Relaxed crystal structures

Ca15Zn4BeO20 (P1), relaxed in r2SCANh:
{"group": "P1", "cell": {"a": 7.308, "b": 7.488, "c": 9.451, "alpha": 90.31, "beta": 89.15, "gamma": 89.43}, "sites": [["Be", "1a", 0.1468, 0.2102, 0.5789], ["Ca", "1a", 0.1019, 0.2989, -0.011], ["Ca", "1a", 0.7005, 0.1021, 0.0029], ["Ca", "1a", 0.7273, 0.11, 0.5025], ["Ca", "1a", 0.8975, 0.6981, 0.0028], ["Ca", "1a", 0.8948, 0.6898, 0.498], ["Ca", "1a", 0.2965, 0.8938, 0], ["Ca", "1a", 0.3028, 0.9003, 0.5002], ["Ca", "1a", 0.6012, 0.7965, 0.2551], ["Ca", "1a", 0.6009, 0.7972, 0.7483], ["Ca", "1a", 0.1934, 0.5944, 0.2497], ["Ca", "1a", 0.2108, 0.599, 0.7433], ["Ca", "1a", 0.3793, 0.2037, 0.2529], ["Ca", "1a", 0.4148, 0.204, 0.7614], ["Ca", "1a", 0.7924, 0.3963, 0.2514], ["Ca", "1a", 0.7984, 0.3999, 0.7459], ["Zn", "1a", 0.0065, 0.027, 0.2236], ["Zn", "1a", 0.9953, 0.9742, 0.7574], ["Zn", "1a", 0.4656, 0.4791, 0.4811], ["Zn", "1a", 0.5029, 0.5127, 0.9958], ["O", "1a", -0.0021, -0.0023, -0.009], ["O", "1a", 0.0249, 0.0434, 0.5431], ["O", "1a", 0.4902, 0.4958, 0.2488], ["O", "1a", 0.5029, 0.5008, 0.7797], ["O", "1a", 0.0861, 0.2872, 0.2283], ["O", "1a", 0.1087, 0.3003, 0.7281], ["O", "1a", 0.7247, 0.0892, 0.2527], ["O", "1a", 0.7144, 0.0959, 0.7546], ["O", "1a", 0.8952, 0.6921, 0.2534], ["O", "1a", 0.9074, 0.7067, 0.7476], ["O", "1a", 0.2675, 0.91, 0.2509], ["O", "1a", 0.2934, 0.905, 0.753], ["O", "1a", 0.5962, 0.7924, 0.0051], ["O", "1a", 0.6109, 0.8306, 0.5011], ["O", "1a", 0.2072, 0.5929, -0.001], ["O", "1a", 0.2264, 0.6085, 0.4975], ["O", "1a", 0.399, 0.1935, 0.0047], ["O", "1a", 0.352, 0.2153, 0.5139], ["O", "1a", 0.7889, 0.4043, -0.0019], ["O", "1a", 0.7286, 0.4221, 0.5025]]}

Ca15Zn4GeO20 (P1), relaxed in r2SCANh:
{"group": "P1", "cell": {"a": 7.389, "b": 7.518, "c": 9.459, "alpha": 90.59, "beta": 89.85, "gamma": 89.54}, "sites": [["Ge", "1a", 0.1005, 0.2575, 0.5335], ["Ca", "1a", 0.1013, 0.2993, 0.9865], ["Ca", "1a", 0.7035, 0.1022, -0.0023], ["Ca", "1a", 0.7155, 0.1033, 0.5031], ["Ca", "1a", 0.8952, 0.6952, 0.003], ["Ca", "1a", 0.8976, 0.6888, 0.4994], ["Ca", "1a", 0.3007, 0.8926, 0.0003], ["Ca", "1a", 0.297, 0.8999, 0.5005], ["Ca", "1a", 0.6077, 0.7966, 0.2467], ["Ca", "1a", 0.6011, 0.7972, 0.7538], ["Ca", "1a", 0.1962, 0.5949, 0.2464], ["Ca", "1a", 0.211, 0.5992, 0.7492], ["Ca", "1a", 0.386, 0.2074, 0.2502], ["Ca", "1a", 0.4045, 0.201, 0.7544], ["Ca", "1a", 0.7996, 0.3927, 0.2535], ["Ca", "1a", 0.7879, 0.3992, 0.7478], ["Zn", "1a", 0.011, 0.0277, 0.2186], ["Zn", "1a", 1.006, 0.9623, 0.7608], ["Zn", "1a", 0.4853, 0.5305, 0.4844], ["Zn", "1a", 0.4995, 0.4846, 1.0025], ["O", "1a", 0.001, -0.004, -0.0153], ["O", "1a", 0.0097, 0.0063, 0.5477], ["O", "1a", 0.4957, 0.5, 0.2279], ["O", "1a", 0.499, 0.5001, 0.7868], ["O", "1a", 0.0945, 0.2844, 0.221], ["O", "1a", 0.1055, 0.2968, 0.7351], ["O", "1a", 0.7327, 0.087, 0.2525], ["O", "1a", 0.7001, 0.0981, 0.7494], ["O", "1a", 0.898, 0.6866, 0.2551], ["O", "1a", 0.9052, 0.6997, 0.7487], ["O", "1a", 0.2675, 0.9119, 0.2492], ["O", "1a", 0.2946, 0.9001, 0.7541], ["O", "1a", 0.6025, 0.8088, 0.0028], ["O", "1a", 0.6021, 0.812, 0.4977], ["O", "1a", 0.1985, 0.5963, -0.0014], ["O", "1a", 0.2379, 0.6075, 0.4979], ["O", "1a", 0.4029, 0.2008, 0.0022], ["O", "1a", 0.3481, 0.2005, 0.5065], ["O", "1a", 0.7936, 0.4005, -0.0019], ["O", "1a", 0.7126, 0.4213, 0.5017]]}

Ca15Zn4BeO20 (P1), relaxed in r2SCANh:
{"group": "P1", "cell": {"a": 8.787, "b": 8.838, "c": 9.517, "alpha": 57.27, "beta": 56.53, "gamma": 71.55}, "sites": [["Be", "1a", 0.2143, 0.3618, 0.2722], ["Ca", "1a", 0.1008, 0.2897, 0.7979], ["Ca", "1a", 0.7041, 0.1014, 0.0976], ["Ca", "1a", 0.7056, 0.1071, 0.5958], ["Ca", "1a", 0.897, 0.6953, 0.7], ["Ca", "1a", 0.8943, 0.6917, 0.2107], ["Ca", "1a", 0.2901, 0.8925, 0.9105], ["Ca", "1a", 0.2846, 0.9184, 0.4069], ["Ca", "1a", 0.6019, 0.7941, 0.5519], ["Ca", "1a", 0.5964, 0.7996, 0.0514], ["Ca", "1a", 0.204, 0.5876, 0.8562], ["Ca", "1a", 0.2005, 0.618, 0.3477], ["Ca", "1a", 0.395, 0.208, 0.9473], ["Ca", "1a", 0.4068, 0.2016, 0.4562], ["Ca", "1a", 0.7976, 0.3994, 0.1556], ["Ca", "1a", 0.807, 0.3908, 0.637], ["Zn", "1a", 0.0106, 0.0398, 0.2599], ["Zn", "1a", 0.9895, 0.9633, 0.7828], ["Zn", "1a", 0.5256, 0.5071, 0.9651], ["Zn", "1a", 0.4962, 0.527, 0.468], ["O", "1a", -0.0049, -0.0055, 0.9743], ["O", "1a", 0.9877, 0.9815, 0.504], ["O", "1a", 0.5027, 0.4981, 0.7701], ["O", "1a", 0.4977, 0.5056, 0.2587], ["O", "1a", 0.0918, 0.2883, 0.0415], ["O", "1a", 0.1242, 0.3224, 0.487], ["O", "1a", 0.716, 0.0946, 0.345], ["O", "1a", 0.7131, 0.0906, 0.8464], ["O", "1a", 0.8957, 0.6868, 0.4569], ["O", "1a", 0.9028, 0.7005, 0.9474], ["O", "1a", 0.2816, 0.9156, 0.1556], ["O", "1a", 0.2808, 0.9003, 0.6601], ["O", "1a", 0.589, 0.8066, 0.3021], ["O", "1a", 0.5898, 0.7805, 0.8164], ["O", "1a", 0.2211, 0.5901, 0.5969], ["O", "1a", 0.2063, 0.5654, 0.1209], ["O", "1a", 0.3931, 0.1795, 0.7141], ["O", "1a", 0.3824, 0.235, 0.2012], ["O", "1a", 0.7911, 0.3991, 0.9021], ["O", "1a", 0.744, 0.4182, 0.4177]]}

Ca15Zn4BeO20 (P1), relaxed in r2SCANh:
{"group": "P1", "cell": {"a": 7.379, "b": 7.385, "c": 9.475, "alpha": 89.35, "beta": 90, "gamma": 90.39}, "sites": [["Be", "1a", 0.0681, 0.3857, 0.5619], ["Ca", "1a", 0.1007, 0.2957, 0.9912], ["Ca", "1a", 0.7047, 0.0985, 0.0009], ["Ca", "1a", 0.7271, 0.111, 0.5033], ["Ca", "1a", 0.8953, 0.704, 0.0036], ["Ca", "1a", 0.8873, 0.696, 0.4961], ["Ca", "1a", 0.2925, 0.9031, 0.003], ["Ca", "1a", 0.2962, 0.9193, 0.5019], ["Ca", "1a", 0.5977, 0.7914, 0.2514], ["Ca", "1a", 0.5971, 0.7972, 0.7504], ["Ca", "1a", 0.1926, 0.5915, 0.2511], ["Ca", "1a", 0.2053, 0.6137, 0.7563], ["Ca", "1a", 0.3958, 0.2046, 0.2525], ["Ca", "1a", 0.3946, 0.2099, 0.7412], ["Ca", "1a", 0.8035, 0.3919, 0.2529], ["Ca", "1a", 0.7919, 0.4, 0.7522], ["Zn", "1a", 0.0104, 0.0254, 0.2832], ["Zn", "1a", 0.9883, 0.9799, 0.7514], ["Zn", "1a", 0.4573, 0.4972, 0.482], ["Zn", "1a", 0.5002, 0.4953, 0.9863], ["O", "1a", -0.0002, 0.0011, 0.9635], ["O", "1a", 1.0006, 0.9776, 0.4955], ["O", "1a", 0.4961, 0.4963, 0.2663], ["O", "1a", 0.4983, 0.5017, 0.7702], ["O", "1a", 0.0946, 0.2771, 0.2292], ["O", "1a", 0.0993, 0.3192, 0.7207], ["O", "1a", 0.7181, 0.0874, 0.2532], ["O", "1a", 0.7114, 0.0935, 0.747], ["O", "1a", 0.8971, 0.6932, 0.2498], ["O", "1a", 0.9003, 0.7072, 0.7477], ["O", "1a", 0.2832, 0.9033, 0.2545], ["O", "1a", 0.2908, 0.9116, 0.7464], ["O", "1a", 0.59, 0.7886, 0.0023], ["O", "1a", 0.576, 0.7586, 0.5029], ["O", "1a", 0.2047, 0.5966, 0.0021], ["O", "1a", 0.1889, 0.5581, 0.5088], ["O", "1a", 0.4068, 0.2125, -0.0012], ["O", "1a", 0.4362, 0.2203, 0.5], ["O", "1a", 0.7901, 0.4032, -0.0001], ["O", "1a", 0.8677, 0.3861, 0.508]]}

Ca15Zn4BeO20 (P1), relaxed in r2SCANh:
{"group": "P1", "cell": {"a": 8.74, "b": 8.764, "c": 8.782, "alpha": 107.08, "beta": 106.75, "gamma": 113.79}, "sites": [["Ca", "1a", 0, 0, 0], ["Ca", "1a", 0.0379, 0.1459, 0.7087], ["Ca", "1a", 0.0827, 0.2882, 0.3994], ["Ca", "1a", 0.1745, 0.5805, 0.8], ["Ca", "1a", 0.2979, 0.8968, 0.1989], ["Ca", "1a", 0.3857, 0.1826, 0.6052], ["Ca", "1a", 0.439, 0.338, 0.2968], ["Ca", "1a", 0.4861, 0.4847, 0.0029], ["Ca", "1a", 0.5357, 0.6458, 0.7041], ["Ca", "1a", 0.5964, 0.8001, 0.4062], ["Ca", "1a", 0.6404, 0.9502, 0.1119], ["Ca", "1a", 0.6875, 0.0995, 0.8049], ["Ca", "1a", 0.798, 0.3899, 0.2023], ["Ca", "1a", 0.8838, 0.6797, 0.599], ["Ca", "1a", 0.9473, 0.8289, 0.2952], ["Zn", "1a", 0.1816, 0.4828, 0.1391], ["Zn", "1a", 0.2305, 0.7137, 0.485], ["Zn", "1a", 0.7092, 0.231, 0.5088], ["Zn", "1a", 0.7856, 0.5029, 0.866], ["Be", "1a", 0.2646, 0.9094, 0.7891], ["O", "1a", 0.0197, 0.5196, 0.5034], ["O", "1a", 0.0741, 0.6375, 0.2145], ["O", "1a", 0.1492, 0.8453, 0.8904], ["O", "1a", 0.1633, 0.9354, 0.6238], ["O", "1a", 0.1922, 0.089, 0.3007], ["O", "1a", 0.2208, 0.2857, 0.0209], ["O", "1a", 0.2867, 0.3906, 0.7037], ["O", "1a", 0.3433, 0.5537, 0.4076], ["O", "1a", 0.3932, 0.6952, 0.1015], ["O", "1a", 0.4162, 0.8512, 0.7902], ["O", "1a", 0.4966, 0.9988, 0.502], ["O", "1a", 0.5806, 0.1658, 0.2564], ["O", "1a", 0.6092, 0.3134, 0.9057], ["O", "1a", 0.6353, 0.4436, 0.6059], ["O", "1a", 0.6934, 0.5903, 0.3025], ["O", "1a", 0.7563, 0.7262, 0.9916], ["O", "1a", 0.7905, 0.8934, 0.7039], ["O", "1a", 0.8517, 0.03, 0.4025], ["O", "1a", 0.874, 0.1734, 0.0984], ["O", "1a", 0.9001, 0.3491, 0.7653]]}
